Relaxed structures from a DFT study of the etch step *GaF2 + HF(g) → *GaF2-F + H (on 1 F) (HF splitting its H-F bond) on fluorinated β-Ga2O3(010), with 2.9 terminal F and 8.7 bridging F per nm²

They can include metastable forms, forms that only their symmetry keeps from distorting, and reference structures, such as a clean host or a free molecule. Many lattices were held, and may come from another functional. Learned potentials proposed many of the starting structures, and made any amorphous part.

A slab (33 F, 48 Ga, 1 H and 56 O atoms), relaxed in r2SCAN+rVV10 with the first 48 atoms held:
138
Lattice="11.595 0 0 -2.9132 11.8541 0 0 0 25" pbc="T T F"
F 0.421 1.846 6.002
F 6.207 1.847 6.006
F 2.45 10.017 6.001
F 8.243 10.016 6
F 1.438 5.93 6.186
F 7.235 5.929 6.186
F 4.337 5.929 6.371
F 10.134 5.93 6.371
Ga 0.072 5.023 7.224
Ga 5.868 5.022 7.224
Ga 2.802 6.839 7.224
Ga 8.6 6.838 7.224
F 1.545 0.019 7.572
F 7.342 0.02 7.572
Ga 1.18 1.976 7.566
Ga 6.975 1.976 7.567
O 1.456 3.825 7.609
F 4.438 3.794 7.647
O 7.253 3.825 7.608
F 10.237 3.793 7.646
O 1.418 8.035 7.608
O 7.216 8.034 7.609
F -1.565 8.067 7.646
F 4.232 8.066 7.645
Ga 1.692 9.885 7.566
Ga 7.489 9.884 7.566
F 1.327 11.842 7.574
F 7.126 11.844 7.573
O 0.003 5.939 8.832
O 2.871 5.923 8.832
O 5.801 5.938 8.832
O 8.669 5.922 8.832
O 2.711 2.022 8.922
O 8.508 2.022 8.923
Ga 2.882 4.02 8.894
Ga 8.68 4.019 8.893
Ga -0.009 7.841 8.893
Ga 5.79 7.84 8.894
O 0.161 9.838 8.921
O 5.959 9.839 8.92
Ga 4.268 1.071 9.055
Ga 10.066 1.071 9.054
O 0.104 1.823 9.086
O 5.9 1.823 9.087
O 2.77 10.037 9.085
O 8.567 10.038 9.085
Ga -1.396 10.79 9.053
Ga 4.402 10.79 9.053
Ga -0.036 4.849 10.328
Ga 5.763 4.847 10.326
Ga 2.911 7.009 10.336
Ga 8.705 7.012 10.329
O 4.156 3.965 10.38
O 9.959 3.956 10.377
O -1.283 7.898 10.383
O 4.516 7.897 10.394
O 7.341 3.847 10.474
O 1.542 3.851 10.477
O 1.334 8.011 10.475
O 7.128 8.011 10.477
O 4.269 0.06 10.598
O 10.06 0.057 10.595
Ga 1.34 1.857 10.57
Ga 7.139 1.857 10.568
Ga 1.535 10.001 10.569
Ga 7.331 9.997 10.571
O -1.389 11.797 10.596
O 4.405 11.797 10.596
Ga 2.979 4.08 11.903
Ga 8.788 4.068 11.902
O 0.076 5.871 11.874
O 5.866 5.866 11.874
O 2.827 6.003 11.896
O 8.617 5.982 11.872
Ga -0.104 7.783 11.904
Ga 5.684 7.78 11.927
O 2.781 2.081 11.994
O 8.586 2.08 11.997
O 0.09 9.773 11.999
O 5.885 9.771 12.004
Ga 4.362 1.09 12.142
Ga 10.161 1.077 12.143
O 0.166 1.97 12.091
O 5.966 1.98 12.09
O 2.71 9.876 12.094
O 8.502 9.893 12.095
Ga -1.487 10.776 12.145
Ga 4.31 10.773 12.142
O 4.22 4.076 13.373
O 10.028 4.112 13.383
Ga 5.851 4.836 13.397
Ga 0.067 4.868 13.418
Ga 2.855 7.014 13.444
Ga 8.639 6.976 13.419
O -1.329 7.74 13.398
O 1.622 3.909 13.546
O 7.425 3.911 13.542
O 4.508 7.724 13.469
O 7.087 7.94 13.527
O 1.455 0.013 13.642
O 7.249 0.017 13.631
Ga 1.445 1.917 13.577
Ga 7.244 1.921 13.576
O 1.275 7.945 13.562
Ga 1.424 9.947 13.575
Ga 7.221 9.946 13.582
O 7.204 11.848 13.645
O 1.415 11.853 13.637
F -0.112 2.144 14.829
F 5.686 2.146 14.832
F 2.961 9.728 14.833
F 8.774 9.717 14.833
O 2.862 2.105 14.885
O 8.661 2.108 14.881
Ga 3.157 3.953 14.909
Ga 8.96 3.957 14.914
F 0.091 5.933 14.919
F 2.77 5.898 14.914
F 5.789 5.867 14.915
F 8.564 5.901 14.915
Ga -0.246 7.9 14.92
O 5.769 9.739 14.865
O 0 9.757 14.866
Ga 5.698 7.86 14.959
Ga 4.403 10.952 15.238
Ga 4.254 0.906 15.255
Ga 10.052 0.911 15.26
Ga -1.39 10.95 15.256
F 5.79 0.007 16.116
F 11.585 0.006 16.118
F 5.77 11.849 16.299
F -0.022 11.853 16.308
F 3.921 4.102 16.485
F 9.759 4.074 16.471
F -0.953 7.768 16.518
F 4.168 7.816 16.494
F 6.473 7.654 16.602
H 5.003 7.666 16.993

A slab (33 F, 48 Ga, 1 H and 56 O atoms), relaxed in r2SCAN+rVV10 with the first 48 atoms held:
138
Lattice="11.595 0 0 -2.9132 11.8541 0 0 0 25" pbc="T T F"
F 0.421 1.846 6.002
F 6.207 1.847 6.006
F 2.45 10.017 6.001
F 8.243 10.016 6
F 1.438 5.93 6.186
F 7.235 5.929 6.186
F 4.337 5.929 6.371
F 10.134 5.93 6.371
Ga 0.072 5.023 7.224
Ga 5.868 5.022 7.224
Ga 2.802 6.839 7.224
Ga 8.6 6.838 7.224
F 1.545 0.019 7.572
F 7.342 0.02 7.572
Ga 1.18 1.976 7.566
Ga 6.975 1.976 7.567
O 1.456 3.825 7.609
F 4.438 3.794 7.647
O 7.253 3.825 7.608
F 10.237 3.793 7.646
O 1.418 8.035 7.608
O 7.216 8.034 7.609
F -1.565 8.067 7.646
F 4.232 8.066 7.645
Ga 1.692 9.885 7.566
Ga 7.489 9.884 7.566
F 1.327 11.842 7.574
F 7.126 11.844 7.573
O 0.003 5.939 8.832
O 2.871 5.923 8.832
O 5.801 5.938 8.832
O 8.669 5.922 8.832
O 2.711 2.022 8.922
O 8.508 2.022 8.923
Ga 2.882 4.02 8.894
Ga 8.68 4.019 8.893
Ga -0.009 7.841 8.893
Ga 5.79 7.84 8.894
O 0.161 9.838 8.921
O 5.959 9.839 8.92
Ga 4.268 1.071 9.055
Ga 10.066 1.071 9.054
O 0.104 1.823 9.086
O 5.9 1.823 9.087
O 2.77 10.037 9.085
O 8.567 10.038 9.085
Ga -1.396 10.79 9.053
Ga 4.402 10.79 9.053
Ga -0.035 4.848 10.328
Ga 5.763 4.847 10.328
Ga 2.908 7.009 10.335
Ga 8.704 7.01 10.33
O 4.157 3.963 10.381
O 9.958 3.957 10.379
O -1.286 7.898 10.381
O 4.513 7.897 10.385
O 1.542 3.849 10.477
O 7.34 3.847 10.476
O 1.332 8.011 10.476
O 7.128 8.011 10.476
O 4.266 0.061 10.598
O 10.062 0.06 10.596
Ga 1.341 1.858 10.57
Ga 7.139 1.857 10.569
Ga 1.533 10.001 10.569
Ga 7.33 9.999 10.57
O -1.39 11.798 10.597
O 4.405 11.797 10.596
Ga 2.984 4.078 11.905
Ga 8.787 4.07 11.903
O 0.068 5.871 11.875
O 5.865 5.868 11.876
O 2.814 5.994 11.889
O 8.611 5.984 11.876
Ga -0.111 7.784 11.904
Ga 5.683 7.782 11.915
O 2.785 2.084 11.999
O 8.585 2.082 11.999
O 0.088 9.773 11.999
O 5.885 9.774 12
Ga 4.363 1.085 12.144
Ga 10.161 1.079 12.145
O 0.169 1.97 12.094
O 5.967 1.974 12.093
O 2.706 9.881 12.093
O 8.503 9.887 12.093
Ga -1.489 10.776 12.145
Ga 4.308 10.773 12.142
O 4.227 4.097 13.382
O 10.029 4.103 13.384
Ga 0.065 4.868 13.419
Ga 5.858 4.857 13.413
Ga 2.832 7.003 13.436
Ga 8.618 6.987 13.421
O -1.345 7.745 13.39
O 4.471 7.742 13.416
O 7.059 7.939 13.539
O 1.457 0.011 13.642
O 7.252 0.011 13.637
Ga 1.446 1.917 13.58
Ga 7.244 1.917 13.579
O 1.623 3.912 13.552
O 7.422 3.912 13.552
O 1.259 7.941 13.558
Ga 1.425 9.941 13.577
Ga 7.223 9.937 13.579
O 1.414 11.848 13.639
O 7.211 11.843 13.642
F -0.111 2.137 14.836
F 5.688 2.14 14.835
F 2.972 9.716 14.831
F 8.779 9.711 14.831
O 2.865 2.106 14.884
O 8.664 2.103 14.879
Ga 3.159 3.955 14.913
Ga 8.959 3.952 14.912
F 0.085 5.937 14.919
F 2.778 5.903 14.92
F 5.852 5.919 14.922
F 8.585 5.902 14.912
Ga -0.27 7.899 14.916
Ga 5.582 7.888 14.945
O 5.796 9.749 14.877
O 0.004 9.752 14.874
Ga 4.406 10.944 15.246
Ga 4.255 0.904 15.256
Ga 10.052 0.901 15.257
Ga -1.388 10.945 15.254
F 5.789 -0.001 16.117
F 8.671 11.849 16.119
F -0.024 11.852 16.308
F 5.769 11.85 16.307
F 3.949 4.088 16.477
F 9.732 4.076 16.484
F -1.019 7.771 16.497
F 4.581 7.78 16.45
F 6.992 7.707 16.593
H 6.193 7.646 17.11

A slab (33 F, 48 Ga, 1 H and 56 O atoms), relaxed in r2SCAN+rVV10 with the first 48 atoms held:
138
Lattice="11.595 0 0 -2.9132 11.8541 0 0 0 25" pbc="T T F"
F 0.421 1.846 6.002
F 6.207 1.847 6.006
F 2.45 10.017 6.001
F 8.243 10.016 6
F 1.438 5.93 6.186
F 7.235 5.929 6.186
F 4.337 5.929 6.371
F 10.134 5.93 6.371
Ga 0.072 5.023 7.224
Ga 5.868 5.022 7.224
Ga 2.802 6.839 7.224
Ga 8.6 6.838 7.224
F 1.545 0.019 7.572
F 7.342 0.02 7.572
Ga 1.18 1.976 7.566
Ga 6.975 1.976 7.567
O 1.456 3.825 7.609
F 4.438 3.794 7.647
O 7.253 3.825 7.608
F 10.237 3.793 7.646
O 1.418 8.035 7.608
O 7.216 8.034 7.609
F -1.565 8.067 7.646
F 4.232 8.066 7.645
Ga 1.692 9.885 7.566
Ga 7.489 9.884 7.566
F 1.327 11.842 7.574
F 7.126 11.844 7.573
O 0.003 5.939 8.832
O 2.871 5.923 8.832
O 5.801 5.938 8.832
O 8.669 5.922 8.832
O 2.711 2.022 8.922
O 8.508 2.022 8.923
Ga 2.882 4.02 8.894
Ga 8.68 4.019 8.893
Ga -0.009 7.841 8.893
Ga 5.79 7.84 8.894
O 0.161 9.838 8.921
O 5.959 9.839 8.92
Ga 4.268 1.071 9.055
Ga 10.066 1.071 9.054
O 0.104 1.823 9.086
O 5.9 1.823 9.087
O 2.77 10.037 9.085
O 8.567 10.038 9.085
Ga -1.396 10.79 9.053
Ga 4.402 10.79 9.053
Ga -0.04 4.848 10.329
Ga 5.766 4.846 10.329
Ga 2.905 7.015 10.324
Ga 8.707 7.012 10.326
O 4.16 3.962 10.381
O 9.956 3.951 10.38
O -1.286 7.902 10.379
O 4.511 7.901 10.376
O 7.336 3.837 10.479
O 1.542 3.853 10.474
O 1.333 8.019 10.474
O 7.13 8.014 10.473
O 4.26 0.066 10.596
O 10.064 0.063 10.595
Ga 7.139 1.843 10.576
Ga 1.342 1.863 10.568
Ga 1.54 10.009 10.573
Ga 7.328 10.006 10.57
O -1.394 11.804 10.594
O 4.406 11.784 10.615
Ga 2.985 4.083 11.901
Ga 8.78 4.056 11.904
O 0.065 5.878 11.87
O 5.863 5.872 11.878
O 2.81 5.996 11.872
O 8.608 5.974 11.861
Ga -0.109 7.796 11.902
Ga 5.687 7.789 11.888
O 2.787 2.095 12
O 8.582 2.071 12.009
O 0.086 9.783 11.996
O 5.885 9.777 12.009
Ga 4.359 1.086 12.145
Ga 10.167 1.086 12.142
O 5.979 1.945 12.109
O 0.17 1.987 12.092
O 2.706 9.899 12.097
O 8.505 9.89 12.09
Ga -1.488 10.785 12.143
Ga 4.31 10.791 12.199
O 4.222 4.127 13.387
O 10.022 4.123 13.384
Ga 0.06 4.879 13.415
Ga 5.864 4.856 13.416
Ga 2.805 7.009 13.408
Ga 8.628 6.969 13.403
O -1.35 7.748 13.382
O 4.449 7.747 13.384
O 1.242 7.949 13.539
O 7.069 7.926 13.521
O 1.453 0.022 13.636
O 4.306 0.01 13.642
O 10.135 0.001 13.637
Ga 1.447 1.927 13.578
Ga 7.24 1.881 13.611
O 1.624 3.932 13.552
O 7.421 3.912 13.552
Ga 1.427 9.96 13.583
Ga 7.235 9.952 13.578
O 4.345 11.825 13.741
F -0.105 2.159 14.832
F 5.679 2.184 14.815
Ga 5.586 7.887 14.846
F 2.953 9.7 14.803
F 8.784 9.713 14.826
O 2.858 2.128 14.886
O 8.67 2.116 14.878
Ga 3.146 3.975 14.911
Ga 8.952 3.959 14.911
F 2.797 5.948 14.918
F 8.566 5.919 14.917
F 0.094 5.952 14.916
F 5.873 5.958 14.928
Ga -0.282 7.91 14.911
O 5.84 9.721 14.889
O 0.001 9.757 14.872
Ga 4.246 0.93 15.26
Ga 10.066 0.919 15.25
Ga -1.385 10.96 15.253
Ga 4.407 10.897 15.405
F 0.012 0.009 16.109
F 5.706 0.061 16.123
F 2.862 0.016 16.303
F 8.771 0.02 16.312
F 3.927 4.134 16.475
F 9.735 4.107 16.475
F -1.053 7.77 16.481
F 4.802 7.759 16.506
H 4.469 8.928 16.928
F 4.217 9.924 17.1

A slab (33 F, 48 Ga, 1 H and 56 O atoms), relaxed in r2SCAN+rVV10 with the first 48 atoms held:
138
Lattice="11.595 0 0 -2.9132 11.8541 0 0 0 25" pbc="T T F"
F 0.421 1.846 6.002
F 6.207 1.847 6.006
F 2.45 10.017 6.001
F 8.243 10.016 6
F 1.438 5.93 6.186
F 7.235 5.929 6.186
F 4.337 5.929 6.371
F 10.134 5.93 6.371
Ga 0.072 5.023 7.224
Ga 5.868 5.022 7.224
Ga 2.802 6.839 7.224
Ga 8.6 6.838 7.224
F 1.545 0.019 7.572
F 7.342 0.02 7.572
Ga 1.18 1.976 7.566
Ga 6.975 1.976 7.567
O 1.456 3.825 7.609
F 4.438 3.794 7.647
O 7.253 3.825 7.608
F 10.237 3.793 7.646
O 1.418 8.035 7.608
O 7.216 8.034 7.609
F -1.565 8.067 7.646
F 4.232 8.066 7.645
Ga 1.692 9.885 7.566
Ga 7.489 9.884 7.566
F 1.327 11.842 7.574
F 7.126 11.844 7.573
O 0.003 5.939 8.832
O 2.871 5.923 8.832
O 5.801 5.938 8.832
O 8.669 5.922 8.832
O 2.711 2.022 8.922
O 8.508 2.022 8.923
Ga 2.882 4.02 8.894
Ga 8.68 4.019 8.893
Ga -0.009 7.841 8.893
Ga 5.79 7.84 8.894
O 0.161 9.838 8.921
O 5.959 9.839 8.92
Ga 4.268 1.071 9.055
Ga 10.066 1.071 9.054
O 0.104 1.823 9.086
O 5.9 1.823 9.087
O 2.77 10.037 9.085
O 8.567 10.038 9.085
Ga -1.396 10.79 9.053
Ga 4.402 10.79 9.053
Ga 5.76 4.844 10.325
Ga -0.041 4.852 10.327
Ga 8.705 7.008 10.337
O 4.149 3.969 10.385
O 9.957 3.954 10.376
Ga 2.919 7.005 10.352
O -1.283 7.898 10.383
O 4.527 7.895 10.406
O 7.34 3.844 10.474
O 1.537 3.856 10.477
O 1.335 8.009 10.478
O 7.129 8.013 10.472
O 10.053 0.046 10.587
O 4.27 0.058 10.596
Ga 1.34 1.864 10.565
Ga 7.142 1.857 10.563
Ga 1.534 9.995 10.564
Ga 7.328 9.989 10.554
O -1.38 11.806 10.586
O 4.405 11.795 10.596
Ga 2.967 4.095 11.91
Ga 8.791 4.069 11.903
O 0.07 5.875 11.872
O 5.869 5.851 11.878
O 2.83 6.019 11.925
O 8.623 5.983 11.883
Ga -0.111 7.781 11.909
O 2.773 2.081 11.987
O 8.585 2.066 11.995
Ga 5.706 7.768 11.951
O 0.09 9.775 11.995
O 5.884 9.788 12.037
Ga 4.354 1.095 12.137
Ga 10.151 1.05 12.143
O 0.152 1.949 12.081
O 5.966 1.968 12.084
O 2.701 9.884 12.095
O 8.529 9.893 12.054
Ga -1.474 10.794 12.133
Ga 4.298 10.776 12.14
O 4.219 4.055 13.37
O 10.033 4.084 13.377
Ga 5.85 4.814 13.393
Ga 0.059 4.872 13.413
Ga 8.621 6.995 13.434
O -1.33 7.739 13.41
O 1.608 3.902 13.521
O 7.428 3.896 13.534
Ga 2.874 7.038 13.487
O 4.534 7.737 13.474
O 7.072 7.958 13.47
Ga 7.27 9.897 13.515
O 1.433 0.015 13.638
O 4.314 0.014 13.64
O 7.256 0.006 13.647
Ga 1.426 1.922 13.559
Ga 7.242 1.918 13.562
O 1.281 7.957 13.58
Ga 1.401 9.96 13.565
O 7.186 11.805 13.647
F -0.122 2.128 14.821
F 5.68 2.128 14.818
F 8.753 9.723 14.823
F 2.951 9.797 14.812
O 2.821 2.109 14.879
O 8.652 2.094 14.875
Ga 3.152 3.949 14.907
Ga 8.962 3.95 14.907
F 2.737 5.85 14.902
F 0.074 5.925 14.917
F 8.579 5.88 14.901
Ga -0.233 7.899 14.93
O -0.018 9.767 14.855
F 5.819 5.783 14.954
O 5.787 9.784 15.008
Ga 5.544 7.705 15.123
Ga 10.042 0.912 15.243
Ga -1.405 10.95 15.25
Ga 4.208 0.933 15.254
Ga 4.295 11.034 15.29
H 6.323 9.72 15.83
F 8.609 11.837 16.12
F 5.717 0.044 16.171
F 4.1 7.828 16.163
F 6.949 7.934 16.217
F 2.844 0.009 16.308
F 8.618 0.004 16.326
F 3.952 4.011 16.47
F 9.762 4.035 16.466
F -0.879 7.782 16.55
